Relaxed crystal structures

Bi2In3S7 (C2/m), relaxed in r2SCAN+rVV10:
{"group": "C2/m", "cell": {"a": 18.678, "b": 3.919, "c": 16.189, "beta": 94.49}, "sites": [["In", "4i", 0.2785, 0, 0.9192], ["Bi", "4i", 0.8267, 0, 0.7125], ["Bi", "4i", 0.3534, 0, 0.4857], ["In", "4i", 0.8658, 0, 0.2763], ["In", "4i", 0.4926, 0, 0.0874], ["S", "4i", 0.7562, 0, 0.3751], ["S", "4i", 0.2865, 0, 0.192], ["S", "4i", 0.8345, 0, 1.0054], ["S", "4i", 0.3785, 0, 0.824], ["S", "4i", 0.9216, 0, 0.5665], ["S", "4i", 0.43, 0, 0.3555], ["S", "4i", 0.9667, 0, 0.1758]]}

Bi2TeS5 (Pbam), relaxed in r2SCAN+rVV10:
{"group": "Pbam", "cell": {"a": 8.357, "b": 11.48, "c": 3.947}, "sites": [["Bi", "4h", -0.0118, 0.3237, 0.5], ["Te", "2a", 0, 0, 0], ["S", "2c", 0, 0.5, 0], ["S", "4h", 0.1678, 0.0967, 0.5], ["S", "4g", 0.3291, 0.3022, 0]]}

Bi3GeS6 (R-3), relaxed in r2SCAN+rVV10:
{"group": "R-3", "cell": {"a": 11.739, "c": 12.855}, "sites": [["Bi", "18f", 0.0617, 0.2723, 0.1952], ["Ge", "3a", 0, 0, 0], ["Ge", "3b", 0, 0, 0.5], ["S", "18f", 0.0324, 0.1975, 0.392], ["S", "18f", 0.0298, 0.1834, 0.8909]]}

Bi3GeS6 (R-3), relaxed in HSEsol:
{"group": "R-3", "cell": {"a": 11.718, "c": 12.714}, "sites": [["Bi", "18f", 0.0625, 0.2717, 0.1954], ["Ge", "3a", 0, 0, 0], ["Ge", "3b", 0, 0, 0.5], ["S", "18f", 0.0357, 0.2008, 0.3931], ["S", "18f", 0.0278, 0.1809, 0.8911]]}
